Relaxed structures from a DFT study of these cases:
- Co in place of one Al atom in the top plane of the Al(111) surface
- Co in place of one Al atom 2.4 Å below the Al(111) surface
- Co in place of one Al atom 4.7 Å below the Al(111) surface

They can include metastable forms, forms that only their symmetry keeps from distorting, and reference structures, such as a clean host or a free molecule. Many lattices were held, and may come from another functional. Learned potentials proposed many of the starting structures, and made any amorphous part.

A slab (41 Al and 1 Co atoms), relaxed in rev-vdW-DF2 with the first 14 atoms held:
42
Lattice="7.553 0 0 -3.7765 6.5411 0 0 0 25.2" pbc="T T F"
Al 4.316 0.623 5.5
Al -0.54 1.557 5.5
Al 2.158 2.492 5.5
Al 4.856 3.426 5.5
Al 0 4.361 5.5
Al 2.697 5.295 5.5
Al -2.158 6.23 5.5
Al 5.935 0.311 7.831
Al 1.079 1.246 7.831
Al 3.776 2.18 7.831
Al -1.079 3.115 7.831
Al 1.618 4.049 7.831
Al 4.316 4.984 7.831
Al -0.54 5.918 7.831
Al 2.7 0.935 10.149
Al 5.393 1.871 10.15
Al 3.235 3.736 10.149
Al -0.001 0.001 10.185
Al 0.542 2.802 10.151
Al -1.622 4.671 10.152
Al 1.078 5.609 10.151
Al -0.001 4.361 12.535
Al 4.332 0.636 12.567
Al -0.554 1.57 12.584
Al 2.16 2.471 12.567
Al 4.835 3.435 12.567
Al 2.692 5.277 12.583
Al -2.141 6.235 12.584
Al 5.983 0.341 14.935
Al 1.078 1.19 14.936
Al -1.13 3.188 14.906
Al 1.581 3.971 14.905
Al 4.266 5.013 14.934
Al -0.454 5.927 14.906
Al 3.775 2.182 14.994
Co 3.776 6.538 16.803
Al 0.522 2.702 17.249
Al -1.707 4.747 17.248
Al 1.181 5.651 17.249
Al 2.614 0.885 17.294
Al 5.482 1.83 17.293
Al 3.23 3.84 17.294

A slab (41 Al and 1 Co atoms), relaxed in rev-vdW-DF2 with the first 14 atoms held:
42
Lattice="7.553 0 0 -3.7765 6.5411 0 0 0 25.2" pbc="T T F"
Al 4.316 0.623 5.5
Al -0.54 1.557 5.5
Al 2.158 2.492 5.5
Al 4.856 3.426 5.5
Al 0 4.361 5.5
Al 2.697 5.295 5.5
Al -2.158 6.23 5.5
Al 5.935 0.311 7.831
Al 1.079 1.246 7.831
Al 3.776 2.18 7.831
Al -1.079 3.115 7.831
Al 1.618 4.049 7.831
Al 4.316 4.984 7.831
Al -0.54 5.918 7.831
Al 2.691 0.939 10.133
Al 5.395 1.872 10.127
Al -1.613 4.676 10.133
Al 3.776 6.535 10.13
Al 0.546 2.802 10.161
Al 3.236 3.744 10.162
Al 1.071 5.606 10.163
Al 4.268 0.684 12.508
Al -0.561 1.489 12.507
Al 4.93 3.444 12.512
Al 2.117 2.538 12.598
Al 0.064 4.377 12.592
Al 2.684 5.235 12.597
Al -2.156 6.231 12.578
Co 1.602 4.06 14.696
Al 5.902 0.234 14.82
Al 3.73 2.252 14.827
Al -0.979 3.123 14.826
Al 1.11 1.331 14.868
Al 4.233 4.961 14.873
Al -0.473 5.85 14.863
Al 0.587 2.872 17.145
Al 1.146 5.531 17.128
Al 0.029 0.036 17.232
Al 2.744 0.896 17.225
Al 5.413 1.861 17.172
Al 3.181 3.716 17.159
Al -1.644 4.657 17.234

A slab (41 Al and 1 Co atoms), relaxed in rev-vdW-DF2 with the first 14 atoms held:
42
Lattice="7.553 0 0 -3.7765 6.5411 0 0 0 25.2" pbc="T T F"
Al 4.316 0.623 5.5
Al -0.54 1.557 5.5
Al 2.158 2.492 5.5
Al 4.856 3.426 5.5
Al 0 4.361 5.5
Al 2.697 5.295 5.5
Al -2.158 6.23 5.5
Al 5.935 0.311 7.831
Al 1.079 1.246 7.831
Al 3.776 2.18 7.831
Al -1.079 3.115 7.831
Al 1.618 4.049 7.831
Al 4.316 4.984 7.831
Al -0.54 5.918 7.831
Al 0.062 0.002 10.084
Al 0.542 2.803 10.128
Al 3.205 3.79 10.084
Al -1.648 4.617 10.084
Al 2.753 0.94 10.152
Al 5.375 1.819 10.152
Al 1.046 5.649 10.152
Co 4.315 0.621 12.321
Al -0.611 1.537 12.413
Al 2.221 2.44 12.411
Al 4.853 3.36 12.392
Al 0.022 4.436 12.411
Al 2.645 5.338 12.39
Al -2.091 6.258 12.393
Al 5.877 0.294 14.575
Al 3.828 2.133 14.573
Al 4.32 4.985 14.624
Al -0.516 5.98 14.572
Al 1.014 1.244 14.665
Al -1.041 3.182 14.665
Al 1.663 3.991 14.664
Al 2.715 0.918 16.956
Al 5.392 1.859 16.956
Al 0.55 2.799 17.044
Al 3.255 3.723 16.995
Al -1.611 4.676 16.997
Al 1.088 5.614 16.958
Al 3.773 6.529 16.993
